Relaxed surfaces of N6TiSr4BeZnBa (P4/nmm)

Miller indices refer to the conventional cell with roughly a = 3.9 Å, c = 32.7 Å. A slab's termination, or an adsorbate's site, needn't be the most stable one. Unless it was free, the lattice is the bulk crystal's, which may come from another functional.

A (001) slab (2 Ba, 2 Be, 12 N, 8 Sr, 2 Ti and 2 Zn atoms), relaxed in r2SCAN:
28
Lattice="3.8851 0 0 0 3.8851 0 0 0 46.0057" pbc="T T F"
Ba 2.914 2.914 7.793
N 0.971 0.971 8.293
Zn 0.971 0.971 10.107
N 0.971 0.971 11.929
Sr 2.914 2.914 12.103
Sr 0.971 0.971 14.424
N 2.914 2.914 14.681
Be 2.914 2.914 16.222
N 2.914 2.914 17.766
Sr 0.971 0.971 17.975
Sr 2.914 2.914 20.373
N 0.971 0.971 20.516
Ti 0.971 0.971 22.34
N 2.914 0.971 23.003
N 0.971 2.914 23.003
Ti 2.914 2.914 23.666
N 2.914 2.914 25.49
Sr 0.971 0.971 25.633
Sr 2.914 2.914 28.031
N 0.971 0.971 28.24
Be 0.971 0.971 29.783
N 0.971 0.971 31.325
Sr 2.914 2.914 31.581
Sr 0.971 0.971 33.903
N 2.914 2.914 34.077
Zn 2.914 2.914 35.899
N 2.914 2.914 37.713
Ba 0.971 0.971 38.212

A (111) slab (8 Ba, 8 Be, 48 N, 32 Sr, 8 Ti and 8 Zn atoms), relaxed in r2SCAN with the first 44 atoms held:
112
Lattice="5.4944 0 0 2.7472 32.8355 0 0 0 26.6393" pbc="T T F"
N 5.494 7.953 11.279
Sr 2.747 8.198 11.299
Sr 5.494 10.505 11.493
N 2.747 10.699 11.509
Zn 2.747 12.509 11.661
N 2.747 14.321 11.813
Ba 5.494 14.705 11.846
N 4.121 32.376 11.951
N 6.868 32.376 11.951
Ba 2.747 17.211 12.056
N 5.494 17.595 12.088
Zn 5.494 19.408 12.24
N 5.494 21.217 12.392
Sr 2.747 21.411 12.409
Sr 5.494 23.718 12.602
N 2.747 23.963 12.623
Be 2.747 25.502 12.752
N 2.747 27.039 12.881
Sr 5.494 27.251 12.899
Sr 2.747 29.638 13.099
N 5.494 29.783 13.112
Ti 5.494 31.6 13.264
Ti 5.494 0.086 13.375
N 5.494 1.904 13.528
Sr 2.747 2.048 13.54
Sr 5.494 4.435 13.74
N 2.747 4.647 13.758
Be 2.747 6.185 13.887
N 2.747 7.723 14.016
Sr 5.494 7.969 14.037
Sr 2.747 10.275 14.231
N 5.494 10.469 14.247
Zn 5.494 12.279 14.399
N 5.494 14.092 14.551
Ba 2.747 14.475 14.583
N 4.121 32.146 14.688
N 6.868 32.146 14.688
Ba 5.494 16.981 14.794
N 2.747 17.365 14.826
Zn 2.747 19.178 14.978
N 2.747 20.987 15.13
Sr 5.494 21.181 15.146
Sr 2.747 23.488 15.34
N 5.494 23.734 15.361
Ti 5.494 0.487 8.15
N 5.494 2.316 8.135
Sr 2.747 2.49 8.243
Sr 5.494 4.81 8.419
Be 2.747 6.64 8.45
N 2.747 5.083 8.466
N 2.747 8.183 8.694
Sr 5.494 8.503 8.678
Sr 2.747 10.69 8.844
N 5.494 10.982 8.903
Zn 5.494 12.813 8.892
Ba 2.747 15.015 8.912
N 5.494 14.648 9.054
Ba 5.494 17.386 9.11
N 4.095 32.734 9.244
N 6.893 32.734 9.244
N 2.747 17.726 9.311
Zn 2.747 19.562 9.458
N 2.747 21.365 9.775
Sr 5.494 21.659 9.766
Sr 2.747 23.842 9.963
N 5.494 24.157 10.029
Be 5.494 25.717 10.028
N 5.494 27.253 10.283
Sr 2.747 27.51 10.306
Sr 5.494 29.836 10.317
N 2.747 29.983 10.49
Ti 2.747 0.336 10.632
Ti 2.747 31.811 10.553
N 2.747 2.16 10.812
Sr 5.494 2.254 10.88
N 5.494 4.881 11.016
Sr 2.747 4.693 11.05
Be 5.494 6.417 11.15
Be 5.494 25.269 15.49
N 5.494 26.805 15.623
Sr 2.747 26.994 15.589
Sr 5.494 29.433 15.759
N 2.747 29.527 15.827
Ti 2.747 31.35 16.007
N 2.747 1.704 16.15
Ti 5.494 32.711 16.086
Sr 5.494 1.851 16.322
Sr 2.747 4.176 16.333
N 5.494 4.433 16.356
Be 5.494 5.969 16.611
N 5.494 7.529 16.61
Sr 2.747 7.844 16.677
Sr 5.494 10.028 16.873
N 2.747 10.321 16.864
Zn 2.747 12.125 17.182
N 2.747 13.96 17.329
N 4.146 31.788 17.396
N 6.843 31.788 17.396
Ba 5.494 14.3 17.529
N 5.494 17.038 17.585
Ba 2.747 16.671 17.728
Zn 5.494 18.873 17.748
N 5.494 20.704 17.736
Sr 2.747 20.996 17.795
N 2.747 23.504 17.945
Sr 5.494 23.183 17.962
Be 2.747 25.047 18.19
N 2.747 26.604 18.174
Sr 5.494 26.876 18.221
Sr 2.747 29.196 18.396
N 5.494 29.37 18.504
Ti 5.494 31.2 18.49

A (112) slab (8 Ba, 8 Be, 48 N, 32 Sr, 8 Ti and 8 Zn atoms), relaxed in r2SCAN:
112
Lattice="5.4944 0 0 0 33.1785 0 0 0 26.4175" pbc="T T F"
Ba 2.747 17.831 7.671
N 0 18.279 7.927
Zn 0 20.067 8.131
Ti 0 0.469 8.183
N 0 2.284 8.369
Sr 2.747 2.417 8.494
N 0 21.815 8.632
Sr 2.747 22.001 8.595
Sr 0 4.701 8.916
N 2.747 4.929 8.988
Be 2.747 6.473 9.129
Sr 0 24.149 9.114
N 2.747 24.407 9.222
N 1.351 32.958 9.212
N 4.143 32.958 9.212
Be 2.747 25.955 9.284
N 2.747 7.974 9.527
Sr 0 8.261 9.54
N 2.747 27.471 9.618
Sr 0 27.691 9.667
Sr 2.747 10.423 9.846
N 0 10.658 9.947
Sr 2.747 29.988 9.934
Zn 0 12.472 9.999
N 0 30.106 10.147
Ba 2.747 14.601 10.238
N 0 14.271 10.273
Ba 0 17.047 10.279
N 2.747 17.43 10.322
Ti 0 31.907 10.416
Ti 2.747 0.063 10.646
Zn 2.747 19.228 10.741
N 2.747 1.853 11.034
Sr 0 1.929 11.116
N 2.747 21.014 11.127
Sr 0 21.232 11.202
Sr 2.747 4.34 11.532
N 0 4.543 11.526
Sr 2.747 23.559 11.682
N 0 23.822 11.712
Be 0 6.059 11.803
Be 0 25.35 11.939
N 1.371 32.316 11.866
N 4.124 32.316 11.866
N 0 7.583 12.057
Sr 2.747 7.809 12.141
N 0 26.878 12.144
Sr 2.747 27.099 12.2
Sr 0 10.138 12.539
N 2.747 10.329 12.523
Zn 2.747 12.138 12.734
Sr 0 29.473 12.697
N 2.747 29.614 12.674
N 2.747 13.96 12.861
Ti 2.747 31.399 13.048
Ba 0 14.209 13.071
Ba 2.747 16.695 13.346
Ti 0 32.683 13.369
N 0 16.944 13.557
N 0 1.29 13.744
Sr 2.747 1.43 13.72
Zn 0 18.766 13.683
N 0 20.575 13.895
Sr 2.747 20.766 13.878
Sr 0 3.805 14.218
N 2.747 4.025 14.274
Sr 0 23.095 14.276
N 2.747 23.32 14.36
Be 2.747 5.554 14.479
Be 2.747 24.845 14.614
N 1.377 31.766 14.551
N 4.118 31.766 14.551
N 2.747 7.082 14.705
Sr 0 7.345 14.736
N 2.747 26.361 14.891
Sr 0 26.564 14.885
Sr 2.747 9.671 15.216
N 0 9.89 15.29
Sr 2.747 28.975 15.302
N 0 29.051 15.384
Zn 0 11.676 15.676
Ti 0 30.841 15.772
Ti 2.747 32.175 16.002
N 0 13.474 16.095
Ba 2.747 13.857 16.139
N 2.747 16.633 16.145
Ba 0 16.303 16.179
N 2.747 0.798 16.271
Zn 2.747 18.432 16.418
Sr 0 0.916 16.484
N 2.747 20.246 16.471
Sr 0 20.481 16.572
Sr 2.747 3.212 16.751
N 0 3.432 16.8
Sr 2.747 22.643 16.878
N 0 22.93 16.891
Be 0 4.949 17.133
N 0 6.497 17.195
N 1.396 31.124 17.205
N 4.098 31.124 17.205
Sr 2.747 6.755 17.303
Be 0 24.431 17.288
N 0 25.975 17.429
Sr 2.747 26.203 17.502
Sr 0 8.903 17.823
N 2.747 9.089 17.785
Sr 0 28.487 17.923
N 2.747 28.62 18.049
Ti 2.747 30.434 18.234
Zn 2.747 10.837 18.287
N 2.747 12.625 18.49
Ba 0 13.073 18.747

A (110) slab (8 Ba, 8 Be, 48 N, 32 Sr, 8 Ti and 8 Zn atoms), relaxed in r2SCAN with the first 54 atoms held:
112
Lattice="5.4944 0 0 0 32.7204 0 0 0 26.7887" pbc="T T F"
Ti 0 0.663 12.021
N 0 2.487 12.021
Sr 2.747 2.632 12.021
Sr 0 5.027 12.021
N 2.747 5.24 12.021
Be 2.747 6.783 12.021
N 2.747 8.327 12.021
Sr 0 8.573 12.021
Sr 2.747 10.888 12.021
N 0 11.083 12.021
Zn 0 12.899 12.021
N 0 14.718 12.021
Ba 2.747 15.103 12.021
Ba 0 17.618 12.021
N 2.747 18.003 12.021
Zn 2.747 19.822 12.021
N 2.747 21.638 12.021
Sr 0 21.832 12.021
Sr 2.747 24.147 12.021
N 0 24.394 12.021
Be 0 25.937 12.021
N 0 27.48 12.021
Sr 2.747 27.693 12.021
Sr 0 30.088 12.021
N 2.747 30.233 12.021
Ti 2.747 32.058 12.021
N 1.374 0 13.394
N 4.121 0 13.394
Ti 2.747 0.663 14.768
N 2.747 2.487 14.768
Sr 0 2.632 14.768
Sr 2.747 5.027 14.768
N 0 5.24 14.768
Be 0 6.783 14.768
N 0 8.327 14.768
Sr 2.747 8.573 14.768
Sr 0 10.888 14.768
N 2.747 11.083 14.768
Zn 2.747 12.899 14.768
N 2.747 14.718 14.768
Ba 0 15.103 14.768
Ba 2.747 17.618 14.768
N 0 18.003 14.768
Zn 0 19.822 14.768
N 0 21.638 14.768
Sr 2.747 21.832 14.768
Sr 0 24.147 14.768
N 2.747 24.394 14.768
Be 2.747 25.937 14.768
N 2.747 27.48 14.768
Sr 0 27.693 14.768
Sr 2.747 30.088 14.768
N 0 30.233 14.768
Ti 0 32.058 14.768
N 4.121 0 8.148
Ba 0 15.174 9.06
Ba 2.747 17.546 9.06
Sr 0.028 2.747 9.228
Zn 2.747 12.992 9.235
N 2.747 14.832 9.24
N 0 17.888 9.24
Zn 0 19.728 9.235
Sr 2.72 29.973 9.228
Be 0.016 6.836 9.295
Be 2.731 25.885 9.295
Ti 2.915 0.756 9.358
N 2.859 2.588 9.438
Sr 2.779 5.049 9.423
N 0.03 5.288 9.433
N 5.493 8.387 9.418
Sr 2.748 8.699 9.37
Sr 0 10.886 9.369
N 2.748 11.171 9.404
N 0 21.549 9.404
Sr 2.747 21.834 9.369
Sr 5.493 24.022 9.37
N 2.748 24.334 9.418
N 2.717 27.433 9.433
Sr 5.462 27.671 9.423
N 5.382 30.132 9.438
Ti 5.326 31.964 9.358
N 1.374 0 10.466
N 4.121 0 10.739
N 1.374 0 16.05
N 4.121 0 16.323
Ti 0.168 0.756 17.43
N 0.112 2.588 17.351
Sr 0.032 5.049 17.365
N 2.777 5.288 17.356
N 2.746 8.387 17.371
Sr 0.001 8.699 17.419
Sr 2.747 10.886 17.42
N 0 11.171 17.385
N 2.747 21.549 17.385
Sr 0 21.834 17.42
Sr 2.746 24.022 17.419
N 0.001 24.334 17.371
N 5.464 27.433 17.356
Sr 2.715 27.671 17.365
N 2.635 30.132 17.351
Ti 2.579 31.964 17.43
Be 2.763 6.836 17.494
N 0 14.832 17.548
N 2.747 17.888 17.548
Be 5.478 25.885 17.494
Sr 2.775 2.747 17.561
Zn 0 12.992 17.553
Zn 2.747 19.728 17.553
Sr 5.467 29.973 17.561
Ba 2.747 15.174 17.729
Ba 0 17.546 17.729
N 1.374 0 18.641

A (113) slab (8 Ba, 8 Be, 48 N, 32 Sr, 8 Ti and 8 Zn atoms), relaxed in r2SCAN with the first 50 atoms held:
112
Lattice="5.4944 0 0 2.7472 33.7424 0 0 0 28.5057" pbc="T T F"
Zn 5.494 10.83 12.075
N 2.747 0.063 12.196
Sr 5.494 0.204 12.232
Sr 5.494 22.409 12.159
N 2.747 22.648 12.219
N 5.494 12.595 12.52
Ba 2.747 12.968 12.614
Be 2.747 24.145 12.596
Sr 2.747 2.527 12.817
N 5.494 2.733 12.869
N 4.121 31.058 12.921
N 6.868 31.058 12.921
N 2.747 25.641 12.973
Sr 5.494 25.848 13.025
Be 5.494 4.229 13.246
Ba 5.494 15.406 13.228
N 2.747 15.78 13.322
N 5.494 5.726 13.623
Sr 2.747 28.171 13.61
N 5.494 28.311 13.645
Sr 2.747 5.965 13.683
Zn 2.747 17.544 13.766
Ti 5.494 30.08 14.091
Sr 5.494 8.21 14.248
N 2.747 19.305 14.21
N 2.747 8.399 14.296
Sr 5.494 19.494 14.257
Ti 2.747 31.366 14.415
Zn 2.747 10.159 14.739
Sr 2.747 21.738 14.823
N 5.494 21.977 14.883
N 2.747 33.135 14.86
Sr 5.494 33.275 14.896
N 2.747 11.924 15.184
Ba 5.494 12.297 15.278
Be 5.494 23.474 15.26
Sr 5.494 1.856 15.481
N 2.747 2.062 15.533
N 5.494 24.97 15.637
N 4.121 30.387 15.585
N 6.868 30.387 15.585
Sr 2.747 25.177 15.689
Be 2.747 3.558 15.91
Ba 2.747 14.735 15.892
N 5.494 15.109 15.986
N 2.747 5.055 16.287
Sr 5.494 5.294 16.347
Sr 5.494 27.5 16.274
N 2.747 27.64 16.309
Zn 5.494 16.873 16.43
Ba 5.494 16.858 7.93
N 2.747 17.287 8.17
Zn 2.747 19.075 8.429
N 2.747 20.792 9.01
Sr 5.494 21.008 9.001
Ti 2.747 32.588 9.302
N 5.494 0.664 9.57
Sr 2.747 23.105 9.634
Sr 2.747 0.779 9.701
N 5.494 23.365 9.735
Be 5.494 24.895 9.966
Sr 5.494 3.075 10.246
N 2.747 3.323 10.342
N 4.096 31.85 10.294
N 6.893 31.85 10.294
Ba 2.747 16.029 10.369
N 5.494 16.548 10.483
N 5.494 26.366 10.454
Sr 2.747 26.569 10.511
Be 2.747 4.858 10.594
Sr 5.494 28.848 10.904
Zn 5.494 18.273 11.033
N 2.747 6.336 11.098
Sr 5.494 6.636 11.15
N 2.747 28.95 11.098
N 5.494 20.021 11.518
Ti 2.747 30.736 11.455
Sr 2.747 8.774 11.637
Sr 2.747 20.149 11.586
Ti 5.494 32.043 11.745
N 5.494 9.032 11.759
N 5.494 18.672 16.747
Ti 2.747 29.403 16.761
Sr 2.747 7.554 16.919
Sr 2.747 18.929 16.869
N 5.494 7.683 16.988
Ti 5.494 30.71 17.051
Sr 5.494 21.068 17.356
N 2.747 21.368 17.408
N 5.494 32.496 17.407
Zn 5.494 9.431 17.473
Sr 2.747 32.598 17.602
Be 2.747 22.845 17.912
Sr 2.747 1.134 17.995
N 5.494 11.156 18.023
N 5.494 1.337 18.052
Ba 2.747 11.674 18.137
N 2.747 24.381 18.164
N 4.146 29.595 18.211
N 6.843 29.595 18.211
Sr 5.494 24.629 18.259
Be 5.494 2.808 18.539
N 5.494 4.339 18.77
Sr 2.747 26.924 18.804
Sr 2.747 4.599 18.872
N 5.494 27.039 18.936
Ti 5.494 28.857 19.204
Sr 5.494 6.696 19.505
N 2.747 6.911 19.495
Zn 2.747 8.628 20.077
N 2.747 10.416 20.336
Ba 5.494 10.846 20.576

A (102) slab (6 Ba, 6 Be, 36 N, 24 Sr, 6 Ti and 6 Zn atoms), relaxed in r2SCAN with the first 34 atoms held:
84
Lattice="3.8851 0 0 0 33.6304 0 0 0 27.5731" pbc="T T F"
N 0.971 33.133 11.526
Sr 2.914 8.125 11.577
Sr 2.914 25.373 11.68
Sr 0.971 1.974 12.113
Sr 0.971 19.222 12.216
N 2.914 27.844 12.267
Ba 2.914 12.226 12.551
Ti 2.914 29.619 12.688
N 0.971 21.714 12.808
N 0.971 30.264 12.842
Sr 0.971 5.424 12.932
N 2.914 15.047 13.221
Be 0.971 23.216 13.164
Sr 2.914 32.825 13.45
N 0.971 7.866 13.512
N 0.971 24.717 13.521
Zn 2.914 16.817 13.641
Zn 0.971 9.632 13.932
N 2.914 1.732 14.052
N 2.914 18.584 14.061
Sr 0.971 27.255 14.123
Be 2.914 3.233 14.409
N 0.971 11.402 14.352
Sr 2.914 21.025 14.641
N 2.914 29.815 14.732
N 2.914 4.735 14.765
Ti 0.971 30.46 14.885
Ba 0.971 14.224 15.022
N 0.971 32.235 15.306
Sr 2.914 7.227 15.357
Sr 2.914 24.475 15.46
Sr 0.971 1.076 15.893
Sr 0.971 18.324 15.996
N 2.914 26.947 16.047
Sr 2.914 26.291 8.134
Ba 2.914 13.321 8.603
Sr 0.971 20.247 8.616
N 2.914 28.658 8.762
Ti 2.914 30.429 8.981
N 0.971 31.192 9.032
Sr 0.971 6.402 9.354
N 0.971 22.551 9.378
Be 0.971 24.067 9.365
N 2.914 15.824 9.458
Zn 2.914 17.624 9.623
N 0.971 25.636 9.552
Sr 2.914 0.177 9.84
N 0.971 8.739 10.044
Zn 0.971 10.55 9.988
N 2.914 19.46 10.025
N 0.971 12.434 10.131
Sr 0.971 28.192 10.373
N 2.914 2.514 10.566
Be 2.914 4.041 10.555
N 2.914 5.618 10.764
Sr 2.914 21.954 10.901
N 2.914 30.689 10.933
Ba 0.971 15.186 11.103
Ti 0.971 31.357 11.055
Ba 2.914 11.264 16.47
Ti 2.914 28.723 16.518
N 0.971 29.391 16.64
Sr 0.971 4.495 16.672
N 0.971 20.832 16.81
Be 0.971 22.408 17.018
N 0.971 23.935 17.007
Sr 2.914 31.888 17.201
N 2.914 14.015 17.443
N 0.971 6.989 17.548
N 2.914 17.71 17.529
Zn 2.914 15.899 17.585
Sr 0.971 26.273 17.733
N 2.914 0.814 18.021
Zn 0.971 8.825 17.95
N 0.971 10.625 18.115
Be 2.914 2.382 18.208
N 2.914 3.898 18.195
Sr 2.914 20.047 18.219
N 2.914 28.888 18.541
Ti 0.971 29.651 18.592
N 0.971 31.422 18.811
Sr 2.914 6.202 18.957
Ba 0.971 13.128 18.97
Sr 0.971 0.158 19.44

A (103) slab (6 Ba, 6 Be, 36 N, 24 Sr, 6 Ti and 6 Zn atoms), relaxed in r2SCAN with the first 32 atoms held:
84
Lattice="3.8851 0 0 0 34.7343 0 0 0 26.8431" pbc="T T F"
Sr 2.914 23.073 11.46
Sr 2.914 0.198 11.56
Sr 0.971 29.322 11.623
Sr 0.971 6.447 11.724
Ba 2.914 13.249 12.085
N 2.914 2.655 12.435
Sr 0.971 20.241 12.513
N 2.914 31.801 12.507
N 0.971 8.811 12.566
Sr 2.914 26.413 12.65
Ti 0.971 32.425 12.729
Be 2.914 4.108 12.953
N 2.914 15.981 13.058
Zn 0.971 10.521 13.175
N 0.971 34.144 13.341
N 0.971 22.654 13.372
N 2.914 5.562 13.471
N 2.914 28.806 13.502
Zn 2.914 17.695 13.668
N 0.971 12.235 13.785
Be 0.971 24.108 13.89
Ti 2.914 30.525 14.114
Sr 0.971 1.803 14.194
Sr 2.914 7.975 14.33
N 2.914 19.405 14.277
N 0.971 31.149 14.337
N 0.971 25.561 14.408
Ba 0.971 14.967 14.758
Sr 2.914 21.769 15.12
Sr 2.914 33.629 15.22
Sr 0.971 28.018 15.283
Sr 0.971 5.143 15.383
Sr 2.914 1.604 8.248
Ba 2.914 14.839 8.249
Sr 0.971 7.913 8.329
N 2.914 33.249 8.8
Sr 0.971 21.644 9.013
N 2.914 3.911 9.15
N 0.971 10.178 9.249
Sr 2.914 27.713 9.185
Ti 0.971 33.638 9.151
Be 2.914 5.433 9.258
Zn 0.971 11.978 9.355
N 2.914 17.176 9.378
N 0.971 0.745 9.593
N 2.914 6.981 9.62
N 0.971 13.823 9.708
Zn 2.914 18.943 9.742
N 0.971 23.844 10.024
N 2.914 29.998 10.063
Be 0.971 25.355 10.181
N 2.914 20.718 10.34
Ti 2.914 31.759 10.389
N 0.971 26.893 10.538
Sr 0.971 3.184 10.61
Sr 2.914 9.445 10.715
N 0.971 32.493 10.673
Ba 0.971 16.374 10.967
Ba 2.914 11.842 15.877
Sr 0.971 18.771 16.128
Sr 2.914 25.032 16.233
N 2.914 30.458 16.17
N 2.914 1.323 16.305
N 0.971 7.498 16.503
Ti 0.971 31.191 16.454
Be 2.914 2.861 16.662
N 2.914 4.371 16.819
N 0.971 32.952 16.78
Zn 0.971 9.273 17.101
N 2.914 14.393 17.135
N 0.971 21.235 17.223
N 2.914 27.471 17.25
N 0.971 11.039 17.465
Zn 2.914 16.238 17.488
N 2.914 18.038 17.594
Be 0.971 22.783 17.585
Sr 0.971 0.503 17.658
N 0.971 24.305 17.693
Ti 2.914 29.312 17.692
Sr 2.914 6.572 17.83
N 0.971 29.701 18.043
Sr 2.914 20.303 18.514
Ba 0.971 13.377 18.594
Sr 0.971 26.612 18.595
